Relaxed point defects in In3Cu2Cd2LiSe8 (Pmm2)

Each is one defect in a periodic cell, named by the atoms that it adds and removes. Nearby atoms may have rearranged, and its site needn't be the most stable one. Unless it was free, the lattice is the bulk crystal's, which may come from another functional.

One Cd vacancy (Cd7Cu8In12Li4Se32, net moment 0.9 μB), relaxed in r2SCAN+rVV10:
63
Lattice="-8.3419 0 5.8244 16.6838 0 0 0 16.8457 0" pbc="T T T"
Li -0.037 8.299 0.17
Li 4.208 8.299 0.17
Se 6.362 8.377 1.305
Se 10.427 8.414 1.288
Se 14.493 8.377 1.305
Se 6.288 4.012 1.469
Se 10.427 3.991 1.461
Se 14.567 4.012 1.469
Se 2.085 8.315 1.453
Se -2.097 12.839 1.543
Se 6.268 12.839 1.543
Se 10.427 12.839 1.528
Se 2.085 12.873 1.536
Se -2.087 0.011 1.57
Se 2.085 0.027 1.569
Se 6.258 0.011 1.57
Se 10.427 0.007 1.566
Se 2.085 4.159 1.601
Cu 2.085 2.111 2.825
Cd 10.427 6.362 2.818
Cd -2.13 10.4 2.848
Cd 6.301 10.4 2.848
Cd 10.427 10.42 2.848
Cd 2.085 10.462 2.827
Cu 10.427 2.039 2.901
Cu -2.081 2.055 2.894
Cu 6.252 2.055 2.894
Cd -1.98 6.377 2.919
Cd 6.151 6.377 2.919
Cu -2.086 14.842 2.909
Cu 6.257 14.842 2.909
Cu 10.427 14.837 2.905
Cu 2.085 14.867 2.916
Se -4.17 2.055 4.143
Se 0.008 2.077 4.126
Se 4.163 2.077 4.126
Se 8.341 2.055 4.143
Se 0.284 6.278 4.165
Se 3.887 6.278 4.165
Se -4.171 14.803 4.159
Se -0.002 14.832 4.16
Se 4.173 14.832 4.16
Se 8.342 14.803 4.159
Se -4.156 6.274 4.425
Se 8.327 6.274 4.425
Se -0.015 10.553 4.431
Se 4.186 10.553 4.431
Se -4.199 10.493 4.519
Se 8.37 10.493 4.519
In 0.006 4.268 5.652
In 4.165 4.268 5.652
Li 0.051 8.274 5.74
Li 4.12 8.274 5.74
In -0.002 12.738 5.74
In 4.173 12.738 5.74
In -4.169 0.025 5.786
In 8.34 0.025 5.786
In -0.002 0.062 5.781
In 4.173 0.062 5.781
In -8.279 4.121 5.808
In -4.234 4.121 5.808
In -4.162 12.722 5.76
In 8.333 12.722 5.76
